Relaxed structures from a DFT study of the Σ25 (710)[001] symmetric tilt grain boundary in β-Sn

They can include metastable forms and reference structures, such as a clean host or a free molecule. Learned potentials proposed many of the starting structures, and made any amorphous part.

One form of the boundary (Sn84), relaxed in r2SCAN:
84
Lattice="3.1886 0 0 -1.5943 20.8009 0 0 0 34.7906" pbc="T T T"
Sn 0.345 15.008 0.442
Sn 1.131 12.084 0.688
Sn 0.39 9.156 1.002
Sn 0.999 6.195 1.251
Sn 0.34 3.328 1.971
Sn 1.078 0.399 2.259
Sn -1.16 18.25 2.591
Sn -0.381 15.405 3.399
Sn 1.897 12.512 3.611
Sn -0.568 9.565 3.859
Sn 2.197 6.557 4.047
Sn 2.796 3.723 4.934
Sn 1.928 0.811 5.136
Sn 0.963 18.6 5.406
Sn 0.243 15.837 6.496
Sn 1.222 12.913 6.597
Sn 0.851 7.016 6.744
Sn 0.471 9.979 6.674
Sn 1.594 1.365 8.1
Sn 0 4.261 8.1
Sn 1.594 19.508 8.1
Sn 2.337 7.016 9.457
Sn -0.471 9.979 9.526
Sn 1.967 12.913 9.604
Sn -0.243 15.837 9.704
Sn -0.963 18.6 10.795
Sn 1.261 0.811 11.064
Sn 0.393 3.723 11.266
Sn 0.992 6.557 12.153
Sn 0.568 9.565 12.342
Sn 1.291 12.512 12.589
Sn 0.381 15.405 12.801
Sn 1.16 18.25 13.609
Sn 2.11 0.399 13.941
Sn 2.848 3.328 14.229
Sn 2.189 6.195 14.949
Sn -0.39 9.156 15.198
Sn 2.058 12.084 15.512
Sn -0.345 15.008 15.758
Sn -1.074 17.857 16.469
Sn 1.201 0 16.798
Sn 0.52 2.943 17.126
Sn 1.25 5.793 17.838
Sn 0.463 8.717 18.084
Sn 1.204 11.645 18.398
Sn 0.595 14.606 18.646
Sn 1.254 17.473 19.366
Sn 0.516 20.401 19.654
Sn 2.755 2.551 19.986
Sn 1.975 5.396 20.794
Sn -0.303 8.289 21.007
Sn 2.162 11.235 21.254
Sn -0.603 14.244 21.442
Sn -1.201 17.078 22.329
Sn -0.334 19.99 22.532
Sn 0.631 2.201 22.801
Sn 1.351 4.964 23.892
Sn 0.373 7.888 23.992
Sn 1.123 10.822 24.069
Sn 0.743 13.785 24.139
Sn 0 1.293 25.495
Sn 1.594 16.539 25.495
Sn 0 19.436 25.495
Sn 2.065 10.822 26.922
Sn -0.743 13.785 26.852
Sn -0.373 7.888 26.999
Sn 1.838 4.964 27.099
Sn 2.558 2.201 28.19
Sn 0.334 19.99 28.459
Sn 1.201 17.078 28.661
Sn 0.603 14.244 29.549
Sn 1.027 11.235 29.737
Sn 0.303 8.289 29.984
Sn 1.213 5.396 30.197
Sn 0.434 2.551 31.005
Sn -0.516 20.401 31.337
Sn -1.254 17.473 31.625
Sn -0.595 14.606 32.345
Sn 1.985 11.645 32.593
Sn -0.463 8.717 32.907
Sn 1.939 5.793 33.153
Sn 2.669 2.943 33.865
Sn 1.987 0 34.193
Sn 1.074 17.857 34.522

One form of the boundary (Sn84), relaxed in r2SCAN:
84
Lattice="3.1886 0 0 -1.5943 20.8009 0 0 0 34.7904" pbc="T T T"
Sn -0.345 15.01 0.458
Sn 2.057 12.086 0.704
Sn -0.391 9.158 1.018
Sn 2.189 6.197 1.266
Sn 2.848 3.33 1.984
Sn 2.11 0.401 2.271
Sn 1.158 18.252 2.603
Sn 0.38 15.407 3.415
Sn 1.291 12.514 3.627
Sn 0.567 9.568 3.874
Sn 0.99 6.559 4.062
Sn 0.393 3.724 4.948
Sn 1.261 0.812 5.149
Sn -0.961 18.602 5.417
Sn -0.245 15.84 6.513
Sn 1.967 12.915 6.612
Sn -0.472 9.98 6.689
Sn 2.337 7.017 6.758
Sn 1.596 1.365 8.113
Sn 0 4.261 8.113
Sn 1.596 19.508 8.112
Sn 0.851 7.015 9.472
Sn 0.471 9.978 9.541
Sn 1.222 12.912 9.619
Sn 0.242 15.835 9.721
Sn 0.966 18.598 10.806
Sn 1.929 0.809 11.077
Sn 2.796 3.721 11.28
Sn 2.197 6.555 12.168
Sn -0.568 9.564 12.357
Sn 1.897 12.51 12.605
Sn -0.381 15.403 12.817
Sn -1.161 18.249 13.622
Sn 1.079 0.398 13.954
Sn 0.341 3.326 14.243
Sn 1 6.193 14.964
Sn 0.39 9.154 15.213
Sn 1.131 12.081 15.528
Sn 0.345 15.006 15.773
Sn 1.075 17.856 16.482
Sn 1.988 -0.002 16.811
Sn 2.669 2.942 17.139
Sn 1.939 5.791 17.853
Sn -0.462 8.715 18.099
Sn 1.985 11.643 18.413
Sn -0.595 14.604 18.661
Sn -1.254 17.471 19.38
Sn -0.516 20.4 19.667
Sn 0.436 2.549 19.999
Sn 1.214 5.394 20.81
Sn 0.304 8.287 21.022
Sn 1.027 11.233 21.269
Sn 0.604 14.242 21.457
Sn 1.202 17.077 22.343
Sn 0.333 19.989 22.544
Sn 2.556 2.199 22.812
Sn 1.839 4.961 23.909
Sn -0.373 7.886 24.008
Sn 2.067 10.821 24.085
Sn -0.743 13.784 24.154
Sn -0.001 1.293 25.507
Sn 1.595 16.54 25.509
Sn -0.002 19.436 25.508
Sn 1.124 10.823 26.937
Sn 0.744 13.786 26.867
Sn 0.373 7.889 27.014
Sn 1.352 4.966 27.116
Sn 0.628 2.203 28.201
Sn -0.335 19.992 28.472
Sn -1.202 17.08 28.675
Sn -0.603 14.245 29.563
Sn 2.162 11.237 29.752
Sn -0.303 8.291 30
Sn 1.975 5.398 30.212
Sn 2.756 2.552 31.017
Sn 0.515 20.403 31.349
Sn 1.253 17.475 31.638
Sn 0.594 14.608 32.36
Sn 1.204 11.647 32.608
Sn 0.463 8.72 32.923
Sn 1.249 5.795 33.168
Sn 0.519 2.945 33.878
Sn 1.201 0.002 34.206
Sn -1.074 17.859 34.535

One form of the boundary (Sn170), relaxed in r2SCAN:
170
Lattice="6.3773 0 0 1.5943 20.8009 0 0 0 35.804" pbc="T T T"
Sn 3.696 14.961 0.107
Sn 6.8 14.985 0.209
Sn 4.391 12.052 0.648
Sn 1.2 12.066 0.654
Sn 3.531 9.141 0.977
Sn 6.712 9.161 0.976
Sn 0.978 6.213 1.364
Sn 4.213 6.202 1.37
Sn 0.272 3.316 2.002
Sn 3.46 3.319 2.014
Sn 1.212 0.427 2.27
Sn 4.405 0.418 2.276
Sn 1.981 18.301 2.544
Sn 5.182 18.28 2.53
Sn 2.588 15.337 2.875
Sn 5.835 15.389 3.219
Sn 1.873 12.483 3.647
Sn 5.053 12.481 3.599
Sn 2.745 9.569 3.906
Sn 5.941 9.577 3.903
Sn 2.188 6.584 4.176
Sn 5.379 6.598 4.2
Sn 2.847 3.729 5.031
Sn 6.015 3.718 5.023
Sn 5.04 0.826 5.247
Sn 1.845 0.859 5.238
Sn 4.297 18.712 5.381
Sn 7.499 18.661 5.452
Sn 3.498 15.746 5.712
Sn 6.862 15.762 6.059
Sn 1.323 12.892 6.729
Sn 4.485 12.943 6.711
Sn 3.572 10.014 6.811
Sn 6.739 9.994 6.819
Sn 0.843 7.01 6.919
Sn 4.038 7.028 6.922
Sn 1.571 1.245 8.281
Sn 4.773 1.21 8.291
Sn 6.381 4.178 8.268
Sn 3.195 4.261 8.304
Sn 4.815 16.303 8.283
Sn 1.617 19.34 8.29
Sn 4.79 19.277 8.291
Sn 2.372 7.015 9.678
Sn 5.572 7.051 9.656
Sn 2.863 9.997 9.755
Sn 6.044 10.025 9.771
Sn 1.909 12.897 9.844
Sn 5.12 12.94 9.878
Sn 2.764 15.765 10.511
Sn 6.126 15.75 10.849
Sn 2.097 18.658 11.128
Sn 5.293 18.702 11.196
Sn 1.329 0.829 11.323
Sn 4.519 0.855 11.338
Sn 3.55 3.737 11.539
Sn 0.368 3.722 11.563
Sn 1.018 6.59 12.389
Sn 4.221 6.598 12.394
Sn 3.648 9.592 12.678
Sn 6.833 9.565 12.676
Sn 1.349 12.482 12.939
Sn 4.547 12.488 12.976
Sn 3.743 15.389 13.371
Sn 6.981 15.34 13.697
Sn 4.403 18.283 14.047
Sn 7.602 18.299 14.033
Sn 1.976 0.419 14.3
Sn 5.17 0.422 14.302
Sn 2.913 3.323 14.561
Sn 6.092 3.314 14.574
Sn 2.172 6.206 15.209
Sn 5.408 6.208 15.23
Sn 2.85 9.145 15.605
Sn 6.047 9.154 15.601
Sn 1.998 12.067 15.931
Sn 5.185 12.059 15.933
Sn 2.779 14.986 16.367
Sn 5.884 14.963 16.475
Sn 2.031 17.878 16.947
Sn 5.221 17.892 16.943
Sn 1.301 -0.001 17.24
Sn 4.489 0.005 17.237
Sn 0.424 2.919 17.53
Sn 3.61 2.915 17.54
Sn 4.276 5.84 18.009
Sn 1.172 5.816 18.111
Sn 3.581 8.749 18.55
Sn 6.771 8.735 18.556
Sn 1.259 11.64 18.878
Sn 4.44 11.66 18.879
Sn 3.758 14.599 19.272
Sn 6.994 14.588 19.266
Sn 4.512 17.482 19.916
Sn 7.699 17.485 19.904
Sn 3.567 20.383 20.178
Sn 6.76 20.374 20.172
Sn 2.789 2.521 20.432
Sn 5.991 2.5 20.446
Sn 5.384 5.464 20.777
Sn 2.136 5.412 21.121
Sn 2.918 8.32 21.501
Sn 6.099 8.318 21.549
Sn 2.031 11.224 21.805
Sn 5.227 11.232 21.808
Sn 2.592 14.203 22.102
Sn 5.784 14.217 22.078
Sn 1.957 17.083 22.924
Sn 5.125 17.072 22.933
Sn 6.127 19.942 23.14
Sn 2.932 19.974 23.149
Sn 3.674 2.089 23.283
Sn 0.472 2.14 23.354
Sn 4.474 5.055 23.614
Sn 1.11 5.039 23.961
Sn 3.487 7.858 24.613
Sn 6.648 7.909 24.631
Sn 1.232 10.807 24.72
Sn 4.399 10.787 24.713
Sn 3.934 13.773 24.824
Sn 7.129 13.791 24.821
Sn 3.182 1.524 26.193
Sn 6.354 1.461 26.192
Sn 3.157 4.498 26.185
Sn 4.777 16.54 26.206
Sn 1.59 16.623 26.17
Sn 3.199 19.591 26.193
Sn 6.4 19.556 26.183
Sn 2.399 13.75 27.558
Sn 5.6 13.785 27.58
Sn 6.063 7.904 27.745
Sn 1.928 10.776 27.673
Sn 5.109 10.804 27.657
Sn 2.851 7.861 27.78
Sn 5.208 5.036 28.413
Sn 1.846 5.051 28.751
Sn 5.875 2.143 29.03
Sn 2.678 2.099 29.098
Sn 3.453 19.946 29.239
Sn 6.643 19.972 29.225
Sn 4.421 17.064 29.441
Sn 7.604 17.079 29.465
Sn 3.75 14.203 30.296
Sn 6.953 14.21 30.291
Sn 1.138 11.236 30.578
Sn 4.324 11.209 30.58
Sn 6.623 8.318 30.841
Sn 3.425 8.313 30.878
Sn 4.229 5.412 31.273
Sn 0.99 5.46 31.599
Sn 0.37 2.502 31.935
Sn 3.568 2.518 31.949
Sn 2.802 20.379 32.204
Sn 5.996 20.382 32.202
Sn 1.88 17.487 32.476
Sn 5.058 17.478 32.463
Sn 2.564 14.593 33.132
Sn 5.799 14.595 33.111
Sn 1.925 11.647 33.503
Sn 5.121 11.656 33.507
Sn 2.786 8.742 33.835
Sn 5.973 8.734 33.833
Sn 5.193 5.815 34.269
Sn 2.088 5.838 34.377
Sn 2.75 2.909 34.845
Sn 5.94 2.923 34.849
Sn 5.076 0.001 35.142
Sn 3.482 20.796 35.139
Sn 4.362 17.886 35.442
Sn 7.547 17.882 35.432

One form of the boundary (Sn86), relaxed in r2SCAN:
86
Lattice="3.1886 0 0 -1.5943 20.8009 0 0 0 35.9657" pbc="T T T"
Sn 1.867 16.617 0.169
Sn 1.12 13.725 0.792
Sn 2.071 10.84 1.021
Sn 1.263 7.914 1.238
Sn 1.868 4.952 1.629
Sn 1.137 2.077 2.378
Sn 0.424 19.973 2.654
Sn -0.217 17.005 2.984
Sn 0.471 14.138 3.814
Sn -0.54 11.247 4.015
Sn 0.437 8.331 4.116
Sn -0.124 5.313 4.384
Sn 0.551 2.529 5.468
Sn 1.164 20.432 5.594
Sn 1.699 17.448 5.711
Sn 2.391 6.186 7.075
Sn 0.797 8.857 7.075
Sn -0.797 11.699 7.075
Sn 0.797 14.612 7.075
Sn -0.105 17.448 8.438
Sn 0.43 20.432 8.555
Sn 1.043 2.529 8.681
Sn 1.719 5.313 9.765
Sn 1.158 8.331 10.033
Sn 2.134 11.247 10.134
Sn 1.124 14.138 10.335
Sn 1.811 17.005 11.165
Sn 1.17 19.973 11.495
Sn 0.457 2.077 11.771
Sn -0.274 4.952 12.521
Sn 0.331 7.914 12.911
Sn -0.477 10.84 13.128
Sn 0.475 13.725 13.357
Sn -0.272 16.617 13.98
Sn 0.405 19.554 14.428
Sn 1.136 1.657 14.749
Sn 1.852 4.564 15.334
Sn 1.167 7.488 15.81
Sn 2.026 10.4 16.066
Sn 1.167 13.312 16.322
Sn 1.852 16.237 16.798
Sn 1.136 19.144 17.383
Sn 0.405 1.247 17.704
Sn -0.272 4.184 18.152
Sn 0.475 7.076 18.775
Sn -0.477 9.961 19.004
Sn 0.331 12.886 19.221
Sn -0.274 15.849 19.611
Sn 0.457 18.724 20.361
Sn 1.17 0.828 20.637
Sn 1.811 3.796 20.967
Sn 1.124 6.663 21.797
Sn 2.134 9.553 21.998
Sn 1.158 12.47 22.099
Sn 1.719 15.487 22.367
Sn 1.043 18.272 23.451
Sn 0.43 0.369 23.577
Sn -0.105 3.353 23.694
Sn 0.797 6.189 25.057
Sn 2.391 9.102 25.057
Sn 0.797 11.943 25.057
Sn -0.797 14.615 25.057
Sn 1.699 3.353 26.421
Sn 1.164 0.369 26.538
Sn 0.551 18.272 26.664
Sn -0.124 15.487 27.748
Sn 0.437 12.47 28.016
Sn -0.54 9.553 28.117
Sn 0.471 6.663 28.318
Sn -0.217 3.796 29.148
Sn 0.424 0.828 29.478
Sn 1.137 18.724 29.754
Sn 1.868 15.849 30.503
Sn 1.263 12.886 30.894
Sn 2.071 9.961 31.111
Sn 1.12 7.076 31.34
Sn 1.867 4.184 31.963
Sn 1.189 1.247 32.411
Sn 0.459 19.144 32.732
Sn -0.258 16.237 33.317
Sn 0.428 13.312 33.793
Sn -0.432 10.4 34.049
Sn 0.428 7.488 34.305
Sn -0.258 4.564 34.781
Sn 0.459 1.657 35.366
Sn 1.189 19.554 35.687

One form of the boundary (Sn162), relaxed in r2SCAN:
162
Lattice="6.3773 0 0 1.5943 20.8009 0 0 0 33.9091" pbc="T T T"
Sn 3.566 14.958 0.101
Sn 6.753 14.973 0.106
Sn 1.151 12.078 0.575
Sn 4.338 12.07 0.58
Sn 3.754 9.093 0.838
Sn 6.952 9.105 0.839
Sn 1.328 6.232 1.457
Sn 4.528 6.221 1.457
Sn 3.626 3.354 1.748
Sn 0.48 3.343 1.784
Sn 1.1 0.385 2.112
Sn 4.316 0.419 2.115
Sn 5.386 18.234 2.377
Sn 2.16 18.266 2.733
Sn 2.931 15.369 3.073
Sn 6.112 15.38 3.11
Sn 2.129 12.481 3.438
Sn 5.323 12.466 3.44
Sn 2.644 9.48 3.673
Sn 5.817 9.466 3.658
Sn 1.95 6.614 4.468
Sn 5.153 6.612 4.493
Sn 6.099 3.728 4.725
Sn 2.934 3.756 4.699
Sn 2.225 0.791 4.881
Sn 5.391 0.739 4.964
Sn 4.535 18.599 5.231
Sn 7.531 18.636 5.568
Sn 3.535 15.804 6.162
Sn 6.713 15.766 6.197
Sn 1.185 12.845 6.316
Sn 4.363 12.882 6.299
Sn 3.945 9.895 6.405
Sn 7.122 9.861 6.38
Sn 3.2 4.138 7.743
Sn 4.778 7.013 7.749
Sn 1.612 1.389 7.753
Sn 4.807 1.485 7.752
Sn 6.399 4.155 7.759
Sn 1.597 7.133 7.758
Sn 3.205 19.218 7.752
Sn 2.474 9.888 9.123
Sn 5.659 9.876 9.117
Sn 2.056 12.88 9.211
Sn 5.234 12.858 9.198
Sn 2.876 15.811 9.339
Sn 6.078 15.775 9.318
Sn 5.249 18.646 9.944
Sn 1.868 18.609 10.273
Sn 4.221 0.751 10.542
Sn 1.011 0.801 10.626
Sn 3.496 3.736 10.788
Sn 6.663 3.764 10.805
Sn 1.261 6.629 11.032
Sn 4.441 6.62 11.01
Sn 3.774 9.474 11.849
Sn 6.961 9.485 11.855
Sn 1.091 12.481 12.076
Sn 4.277 12.482 12.065
Sn 3.468 15.379 12.435
Sn 6.659 15.381 12.404
Sn 4.241 18.273 12.777
Sn 7.4 18.242 13.127
Sn 2.108 0.394 13.402
Sn 5.264 0.422 13.399
Sn 2.737 3.355 13.726
Sn 5.963 3.357 13.755
Sn 1.866 6.234 14.055
Sn 5.054 6.23 14.05
Sn 2.636 9.107 14.672
Sn 5.824 9.108 14.668
Sn 2.041 12.08 14.946
Sn 5.223 12.082 14.938
Sn 2.818 14.972 15.404
Sn 6.004 14.975 15.406
Sn 5.17 17.861 15.778
Sn 2.079 17.86 15.913
Sn 1.061 0.026 16.212
Sn 5.843 20.787 16.249
Sn 3.674 2.953 16.559
Sn 0.381 2.944 16.685
Sn 1.219 5.827 17.06
Sn 4.406 5.843 17.056
Sn 3.634 8.731 17.535
Sn 6.821 8.723 17.529
Sn 1.019 11.696 17.794
Sn 4.218 11.708 17.792
Sn 3.443 14.58 18.412
Sn 6.643 14.569 18.411
Sn 4.345 17.447 18.702
Sn 7.492 17.458 18.739
Sn 3.655 20.382 19.07
Sn 6.872 20.416 19.066
Sn 2.585 2.567 19.332
Sn 5.812 2.535 19.687
Sn 5.04 5.432 20.028
Sn 1.86 5.421 20.064
Sn 2.649 8.335 20.395
Sn 5.842 8.32 20.393
Sn 2.155 11.335 20.613
Sn 5.328 11.321 20.627
Sn 2.819 14.189 21.447
Sn 6.021 14.187 21.422
Sn 5.038 17.045 21.653
Sn 1.872 17.073 21.679
Sn 5.747 20.01 21.835
Sn 2.581 20.061 21.919
Sn 3.436 2.202 22.185
Sn 0.441 2.165 22.522
Sn 4.437 4.997 23.117
Sn 1.258 5.035 23.152
Sn 3.609 7.919 23.253
Sn 6.786 7.956 23.271
Sn 0.85 10.939 23.334
Sn 4.026 10.905 23.36
Sn 4.767 1.583 24.706
Sn 6.375 13.668 24.712
Sn 3.193 13.788 24.704
Sn 1.572 16.646 24.714
Sn 4.772 16.663 24.697
Sn 3.165 19.316 24.706
Sn 6.359 19.412 24.708
Sn 2.313 10.925 26.071
Sn 5.498 10.913 26.077
Sn 2.738 7.943 26.152
Sn 5.915 7.921 26.166
Sn 1.893 5.026 26.273
Sn 5.096 4.989 26.293
Sn 2.722 2.155 26.899
Sn 6.103 2.192 27.228
Sn 3.75 20.05 27.496
Sn 6.961 20 27.58
Sn 4.475 17.065 27.742
Sn 1.309 17.036 27.759
Sn 3.531 14.18 27.965
Sn 6.711 14.171 27.986
Sn 1.011 11.316 28.809
Sn 4.198 11.327 28.803
Sn 3.694 8.319 29.019
Sn 6.881 8.32 29.03
Sn 1.313 5.42 29.358
Sn 4.504 5.422 29.389
Sn 3.73 2.528 29.731
Sn 0.572 2.559 30.082
Sn 2.707 20.379 30.354
Sn 5.864 20.407 30.356
Sn 2.008 17.444 30.709
Sn 5.234 17.446 30.68
Sn 2.918 14.571 31.005
Sn 6.105 14.567 31.009
Sn 2.148 11.692 31.622
Sn 5.335 11.694 31.626
Sn 2.749 8.719 31.893
Sn 5.931 8.721 31.901
Sn 1.968 5.825 32.361
Sn 5.154 5.829 32.359
Sn 2.801 2.94 32.733
Sn 5.892 2.941 32.868
Sn 2.128 0.014 33.204
Sn 6.91 20.775 33.166
Sn 4.298 17.848 33.514
Sn 7.59 17.857 33.639

The cleaved cell (Sn162), relaxed in r2SCAN:
162
Lattice="6.3773 0 0 1.5943 20.8009 0 0 0 46.9091" pbc="T T F"
Sn 4.954 5.263 6.821
Sn 5.419 9.606 6.795
Sn 2.228 9.659 6.812
Sn 5.542 12.545 7.354
Sn 2.356 12.594 7.356
Sn 5.45 15.538 7.64
Sn 2.243 15.583 7.679
Sn 2.368 18.598 7.995
Sn 5.536 18.578 7.964
Sn 0.577 0.749 8.529
Sn 3.887 0.697 8.521
Sn 3.276 3.575 8.496
Sn 0.376 3.772 8.592
Sn 4.179 6.675 9.269
Sn 1.132 6.58 9.393
Sn 3.631 9.548 9.497
Sn 6.817 9.474 9.496
Sn 7.299 12.421 10.035
Sn 4.114 12.458 10.042
Sn 6.812 15.341 10.378
Sn 3.639 15.378 10.388
Sn 4.179 18.321 10.691
Sn 7.347 18.299 10.686
Sn 5.281 0.43 11.247
Sn 2.1 0.457 11.164
Sn 6.067 3.341 11.49
Sn 2.883 3.376 11.489
Sn 5.173 6.153 12.044
Sn 1.977 6.172 12.214
Sn 2.7 9.077 12.467
Sn 5.875 9.064 12.489
Sn 2.131 12.026 12.87
Sn 5.332 12.012 12.851
Sn 2.724 14.949 13.341
Sn 5.912 14.934 13.344
Sn 2.048 17.882 13.634
Sn 5.239 17.869 13.642
Sn 1.074 0.017 14.044
Sn 4.206 -0.001 14.098
Sn 3.682 2.954 14.413
Sn 0.389 2.917 14.539
Sn 4.384 5.815 15.049
Sn 1.159 5.8 15.063
Sn 3.637 8.726 15.329
Sn 6.821 8.727 15.347
Sn 0.98 11.683 15.677
Sn 4.175 11.68 15.654
Sn 3.482 14.571 16.287
Sn 6.681 14.574 16.291
Sn 4.374 17.455 16.52
Sn 7.564 17.47 16.515
Sn 3.647 20.372 16.914
Sn 6.858 20.396 16.883
Sn 2.602 2.542 17.185
Sn 5.842 2.498 17.527
Sn 1.929 5.38 17.983
Sn 5.11 5.394 17.967
Sn 2.727 8.315 18.232
Sn 5.911 8.305 18.225
Sn 2.178 11.312 18.47
Sn 5.343 11.305 18.482
Sn 6.076 14.15 19.322
Sn 2.883 14.153 19.325
Sn 1.863 17.038 19.515
Sn 5.041 16.997 19.503
Sn 5.841 19.955 19.682
Sn 2.655 20.011 19.77
Sn 3.433 2.128 20.058
Sn 0.423 2.1 20.399
Sn 4.451 4.936 20.961
Sn 1.274 4.972 21.038
Sn 3.594 7.857 21.102
Sn 6.774 7.898 21.118
Sn 4.073 10.83 21.204
Sn 0.887 10.877 21.18
Sn 6.405 13.634 22.525
Sn 3.223 13.731 22.545
Sn 4.793 16.612 22.543
Sn 4.751 1.492 22.582
Sn 1.6 16.586 22.563
Sn 3.208 19.26 22.563
Sn 6.406 19.339 22.565
Sn 5.498 10.848 23.908
Sn 2.302 10.859 23.894
Sn 2.842 7.9 24.022
Sn 6.027 7.885 24.046
Sn 1.971 4.997 24.103
Sn 5.179 4.971 24.154
Sn 2.72 2.116 24.775
Sn 6.111 2.154 25.082
Sn 3.787 20.006 25.357
Sn 6.995 19.973 25.477
Sn 1.353 16.987 25.605
Sn 4.531 17.026 25.606
Sn 3.528 14.142 25.793
Sn 6.706 14.122 25.811
Sn 4.319 11.326 26.648
Sn 1.145 11.315 26.654
Sn 3.676 8.346 26.912
Sn 6.854 8.345 26.935
Sn 1.354 5.439 27.128
Sn 4.543 5.446 27.152
Sn 3.855 2.525 27.538
Sn 0.674 2.57 27.922
Sn 2.737 20.378 28.216
Sn 5.832 20.405 28.224
Sn 2.053 17.44 28.596
Sn 5.271 17.43 28.568
Sn 6.133 14.545 28.821
Sn 2.957 14.554 28.819
Sn 2.139 11.704 29.509
Sn 5.324 11.697 29.489
Sn 2.891 8.79 29.852
Sn 6.072 8.788 29.879
Sn 2.098 5.865 30.098
Sn 5.281 5.874 30.065
Sn 2.786 2.948 30.491
Sn 5.856 2.964 30.684
Sn 6.98 20.786 30.95
Sn 2.229 0.034 31.166
Sn 4.362 17.865 31.422
Sn 7.581 17.881 31.496
Sn 3.654 14.953 31.782
Sn 6.835 14.97 31.775
Sn 1.196 12.09 32.371
Sn 4.386 12.066 32.362
Sn 3.703 9.142 32.759
Sn 6.918 9.165 32.771
Sn 1.27 6.248 33.001
Sn 4.462 6.218 32.97
Sn 0.704 3.328 33.378
Sn 3.773 3.313 33.4
Sn 4.277 0.376 33.804
Sn 0.926 0.38 33.873
Sn 5.152 18.303 34.358
Sn 2.02 18.294 34.452
Sn 2.748 15.376 34.712
Sn 5.961 15.411 34.748
Sn 2.254 12.444 35.271
Sn 5.441 12.46 35.267
Sn 5.919 9.518 35.739
Sn 2.748 9.522 35.758
Sn 5.384 6.567 35.919
Sn 2.189 6.575 35.954
Sn 6.216 3.681 36.21
Sn 3.052 3.698 36.327
Sn 2.294 0.847 36.444
Sn 5.392 0.977 37.178
Sn 4.693 18.674 37.31
Sn 7.613 18.739 37.308
Sn 4.209 15.741 37.378
Sn 7.459 15.749 37.431
Sn 4.056 12.812 37.964
Sn 7.217 12.79 37.955
Sn 0.863 9.814 38.469
Sn 4.036 9.795 38.506
Sn 0.681 6.776 38.637
Sn 3.951 6.762 38.634
Sn 2.972 20.439 39.015
Sn 0.724 3.845 39.079
Sn 3.602 3.873 39.204
Sn 5.391 1.734 40.114
